Relaxed crystal structures

BaAuSn (Imm2), relaxed in r2SCAN:
{"group": "Imm2", "cell": {"a": 4.988, "b": 8.268, "c": 8.548}, "sites": [["Ba", "2a", 0, 0, 0.96], ["Ba", "2b", 0, 0.5, 0.0394], ["Au", "4d", 0, 0.2765, 0.6637], ["Sn", "4d", 0, 0.1893, 0.3303]]}

CsAuSn2 (Cmcm), relaxed in r2SCAN:
{"group": "Cmcm", "cell": {"a": 4.444, "b": 14.996, "c": 8.006}, "sites": [["Cs", "4c", 0, 0.4623, 0.25], ["Au", "4c", 0, 0.7291, 0.25], ["Sn", "8f", 0, 0.1749, 0.055]]}

CsAu2Sn (Cmcm), relaxed in r2SCAN:
{"group": "Cmcm", "cell": {"a": 4.89, "b": 15.632, "c": 7.487}, "sites": [["Cs", "4c", 0, 0.4248, 0.25], ["Sn", "4c", 0, 0.6843, 0.25], ["Au", "8f", 0, 0.2179, 0.0617]]}

CsAu2Sn2 (P-3m1), relaxed in r2SCAN:
{"group": "P-3m1", "cell": {"a": 4.68, "c": 8.8}, "sites": [["Cs", "1a", 0, 0, 0], ["Au", "2d", "1/3", "2/3", 0.6649], ["Sn", "2d", "1/3", "2/3", 0.3517]]}

CsAu3Sn4 (P-3m1), relaxed in r2SCAN:
{"group": "P-3m1", "cell": {"a": 4.312, "c": 14.203}, "sites": [["Cs", "1a", 0, 0, 0], ["Au", "1b", 0, 0, 0.5], ["Au", "2c", 0, 0, 0.2972], ["Sn", "2d", "1/3", "2/3", 0.2123], ["Sn", "2d", "1/3", "2/3", 0.6062]]}

CsAu4Sn2 (Fmm2), relaxed in r2SCAN:
{"group": "Fmm2", "cell": {"a": 4.798, "b": 18.881, "c": 8.404}, "sites": [["Cs", "4a", 0, 0, 0], ["Au", "8c", 0, 0.1567, 0.3404], ["Au", "8c", 0, 0.2054, 0.0126], ["Sn", "8c", 0, 0.1566, 0.6765]]}

RbAu4Sn5 (P-6m2), relaxed in r2SCAN:
{"group": "P-6m2", "cell": {"a": 4.31, "c": 16.674}, "sites": [["Rb", "1a", 0, 0, 0], ["Au", "2g", 0, 0, 0.2422], ["Au", "2g", 0, 0, 0.4152], ["Sn", "1d", "1/3", "2/3", 0.5], ["Sn", "2i", "2/3", "1/3", 0.324], ["Sn", "2h", "1/3", "2/3", 0.1695]]}

RbAu4Sn5 (P63/mmc), relaxed in r2SCAN:
{"group": "P6_3/mmc", "cell": {"a": 4.31, "c": 33.357}, "sites": [["Rb", "2a", 0, 0, 0], ["Au", "4e", 0, 0, 0.1211], ["Au", "4e", 0, 0, 0.2076], ["Sn", "2c", "1/3", "2/3", 0.25], ["Sn", "4f", "1/3", "2/3", 0.662], ["Sn", "4f", "1/3", "2/3", 0.0847]]}

RbAu4Sn5 (I-4), relaxed in r2SCAN:
{"group": "I-4", "cell": {"a": 11.165, "c": 4.682}, "sites": [["Rb", "2b", 0, 0, 0.5], ["Au", "8g", 0.2763, 0.0805, 0.977], ["Sn", "8g", 0.1606, 0.296, 0.9655], ["Sn", "2c", 0, 0.5, 0.25]]}
